Relaxed structures from a DFT study of the aqueous equilibrium [Ru(H2O)6]³⁺ + HS⁻ ⇌ [Ru(HS)(H2O)5]²⁺ + H2O; ligand, in any protonation state: sulfide

They can include metastable forms and fragments. Learned potentials proposed many of the starting structures.

A dissolved species (11 H, 5 O, 1 Ru and 1 S atoms, charge +2, doublet), relaxed in B3LYP-D4 in a continuum of water:
18
pbc="F F F"
Ru -0.021 0.166 -0.159
S -0.686 1.99 -1.298
O -1.213 -1.115 -1.286
O 1.259 1.196 1.105
O -1.54 0.312 1.287
O 0.669 -1.601 0.904
O 1.529 -0.123 -1.564
H -1.614 2.513 -0.459
H -1.756 -1.729 -0.76
H -0.734 -1.661 -1.935
H 0.848 1.784 1.763
H 1.97 1.71 0.682
H -1.466 1.061 1.904
H -2.452 0.341 0.947
H 0.018 -1.995 1.51
H 0.991 -2.33 0.347
H 1.922 -1.012 -1.514
H 2.277 0.493 -1.473

A dissolved species (11 H, 5 O, 1 Ru and 1 S atoms, charge +2, doublet), relaxed in B3LYP-D4 in a continuum of water:
18
pbc="F F F"
Ru -0.052 0.147 0.154
S 0.058 1.702 1.779
O 2.035 0.202 -0.127
O 0.13 -1.479 1.425
O -0.222 -1.361 -1.406
O -0.247 1.524 -1.387
O -2.157 0.123 0.357
H 2.308 -0.149 -0.993
H -1.047 -1.332 -1.921
H -1.05 2.075 -1.378
H 0.971 -1.57 1.907
H -2.605 -0.254 -0.421
H 1.394 1.91 1.866
H 2.545 -0.307 0.528
H -0.579 -1.606 2.08
H 0.503 2.13 -1.521
H 0.499 -1.363 -2.059
H -2.484 -0.393 1.115

A dissolved species (11 H, 5 O, 1 Ru and 1 S atoms, charge +2, doublet), relaxed in B3LYP-D4 in a continuum of water:
18
pbc="F F F"
Ru 0.184 -0.119 -0.083
S 1.93 -0.381 -1.479
O 0.154 1.95 -0.198
O 1.529 -0.066 1.546
O -0.067 -2.149 0.265
O -1.185 -0.239 -1.68
O -1.48 0.099 1.304
H 1.327 -0.292 -2.689
H -0.067 2.338 -1.063
H 0.951 2.412 0.117
H 1.098 -0.234 2.403
H 1.999 0.78 1.657
H 0.644 -2.591 0.763
H -0.25 -2.707 -0.511
H -2.084 -0.475 -1.39
H -1.287 0.584 -2.191
H -2.164 0.732 1.024
H -1.232 0.359 2.207

A dissolved species (11 H, 5 O, 1 Ru and 1 S atoms, charge +2, doublet), relaxed in B3LYP-D4 in a continuum of water:
18
pbc="F F F"
Ru 0.108 0.177 0.099
S 0.914 1.618 1.629
O 1.555 -1.269 0.429
O -1.454 1.448 -0.439
O -1.157 -0.811 1.455
O -0.639 -1.191 -1.416
O 1.284 1.113 -1.386
H 0.49 1.053 2.786
H 1.534 -1.719 1.292
H 2.48 -1.005 0.278
H -1.333 1.905 -1.29
H -2.327 1.019 -0.48
H -1.759 -0.244 1.969
H -0.716 -1.387 2.104
H -0.848 -0.796 -2.28
H -1.426 -1.699 -1.155
H 1.051 0.825 -2.286
H 2.242 0.964 -1.309

A dissolved species (11 H, 5 O, 1 Ru and 1 S atoms, charge +2, doublet), relaxed in B3LYP-D4 in a continuum of water:
18
pbc="F F F"
Ru -0.287 0.022 -0.075
S -2.527 -0.141 -0.225
O -0.171 -1.719 1.104
O 0.089 -1.174 -1.726
O -0.352 1.769 -1.263
O -0.361 1.242 1.61
O 1.876 0.221 0.026
H -0.427 -1.605 2.036
H -0.262 -0.869 -2.581
H -0.446 1.604 -2.217
H 2.302 -0.267 0.751
H -0.044 2.152 1.471
H -0.159 -2.111 -1.643
H -2.744 -1.364 0.317
H 0.121 0.897 2.383
H 2.215 1.131 0.081
H 0.725 -2.099 1.126
H 0.452 2.312 -1.174

A dissolved species with 12 outer waters (35 H, 17 O, 1 Ru and 1 S atoms, charge +2, doublet), relaxed in B3LYP-D4 in a continuum of water:
54
pbc="F F F"
Ru 0.374 0.706 -1.126
S -0.567 2.157 -2.589
O -0.631 -0.911 -1.955
O 1.423 2.167 -0.139
O -1.18 0.917 0.288
O 1.372 -0.66 0.245
O 1.983 0.4 -2.477
H -1.667 2.567 -1.913
H -1.579 -0.932 -1.642
H -0.243 -1.819 -1.863
H 0.864 2.851 0.304
H 2.176 2.558 -0.648
H -1.222 1.826 0.677
H -2.056 0.631 -0.081
H 0.729 -1.15 0.819
H 1.941 -1.306 -0.245
H 2.398 -0.478 -2.293
H 2.686 1.078 -2.311
O 0.958 2.232 3.424
H 1.646 1.672 2.992
H 0.466 1.626 3.999
O -0.475 3.26 1.379
H -0.025 2.96 2.214
H -0.856 4.132 1.558
O 3.606 2.394 -1.617
H 4.048 3.107 -2.102
H 4.226 2.101 -0.896
O -0.705 -1.39 1.785
H -0.56 -1.346 2.743
H -0.983 -0.487 1.516
O 0.4 -3.417 -1.874
H 0.143 -3.956 -1.109
H 0.139 -3.935 -2.652
O 4.999 1.543 0.524
H 5.564 0.769 0.374
H 4.286 1.226 1.129
O 2.899 0.679 2.144
H 2.369 0.186 1.474
H 3.222 0.003 2.759
O -5.256 -0.204 -2.483
H -5.043 -0.307 -3.425
H -5.651 0.68 -2.42
O -3.038 -0.556 -0.897
H -3.207 -1.312 -0.277
H -3.843 -0.43 -1.452
O 2.745 -2.063 -1.582
H 3.59 -2.537 -1.553
H 2.046 -2.724 -1.793
O -3.073 -2.612 0.868
H -2.25 -2.291 1.296
H -3.77 -2.554 1.561
O -5.132 -2.486 2.741
H -4.955 -2.982 3.556
H -5.331 -1.586 3.045
